Trigonal MnCo4In3 from first principles

This crystal was built from MnCo4Ga3 (R-3m; itself a constructed crystal) by replacing Ga by In.

Our DFT code relaxed the cell in r2SCAN, with our DFT code's soft PAW datasets, plane waves to 500 eV, Gaussian smearing of 0.1 eV. A copy was also relaxed with the hybrid HSE06 (our DFT code) and PBEsol (our DFT code).

Computing times, on virtual CPUs of a shared AMD EPYC server
Method | k-points | One run
r2SCAN (our DFT code) | 10×10×10 | 2 min on 2 CPUs
PBEsol (our DFT code) | 10×10×10 | 1.8 min on 1 CPU
TM (VASP) | 10×10×10 | not given
r2SCAN (our DFT code, second run) | 10×10×10 | 60 s on 2 CPUs
HSE06 (our DFT code) | 8×8×8 | 72 s on 16 CPUs
HSE03 (our DFT code) | 8×8×8 | 68 s on 16 CPUs
PBEsol+DMFT (w2dynamics) | 10×10×10 | not given
One run is the wall time to compute the 8-atom cell from scratch, at fixed geometry with those k-points, plus any analysis of its bands, orbitals and charges, which differs between methods. DMFT's k-points and times are for primitive cells, which can have fewer atoms, and one run covers its bands and all the iterations of its loop.

r2SCAN tends to overstate a metal's moments. The formation energy's elemental references include antiferromagnetic fcc Mn. HSE06 tends to make a metal's bands too wide and its moments too large, so a GGA is often nearer to measurement. The density of states is a broadened average over interpolated bands, and can be 20% or more from the value at the Fermi level itself. Bulk MnCo4In3 was computed with parallel spins. At its relaxed geometry under PBEsol, the lower of two antiparallel starts ends within 15 meV per magnetic atom, so the true order is left open. That test may not hold for r2SCAN, which finds much larger moments.

The crystal is trigonal (R-3m). Its primitive cell in POSCAR format:
MnCo4In3
1.0
2.1589 3.7393 0
-2.1589 3.7393 0
0 -2.4929 7.0912
Mn Co In
1 4 3
Direct
0 0 0
0.1231 0.1231 0.3693
0.8769 0.8769 0.6307
0.375 0.375 0.125
0.625 0.625 0.875
0.5 0.5 0.5
0.2543 0.2543 0.7628
0.7457 0.7457 0.2372

At 0 K, PBEsol finds no imaginary vibration at the zone centre. In r2SCAN it is unstable against its elements.

Formation energy (eV/atom): r2SCAN gives 0.101, PBEsol gives 0.106
Spin moment per atom (μB): r2SCAN gives 0.94, HSE06 gives 1.44, PBEsol gives 0.67
Volume per atom (Å³): r2SCAN gives 14.31, PBEsol gives 13.72
Bulk modulus (GPa): r2SCAN gives 122, PBEsol gives 159
Density of states at E_F (states/eV per atom): r2SCAN gives 0.88, HSE06 gives 0.32, PBEsol gives 0.72
Shear modulus (GPa): r2SCAN gives 67, PBEsol gives 62

It has no band gap in r2SCAN, and the states at the Fermi level are mainly Co d. It has none in HSE06 or HSE03 either. Dynamical mean-field theory (PBEsol+DMFT in w2dynamics; U = 7.3 eV and J = 0.88 eV on Co d; U = 6 eV and J = 0.76 eV on Mn d) describes the paramagnet at 600 K. Such results depend on U and J. The paramagnet is a metal whose carriers scatter off the localised d electrons of Mn, so no mass enhancement is given. It has unscreened d moments of up to 3.7 μB.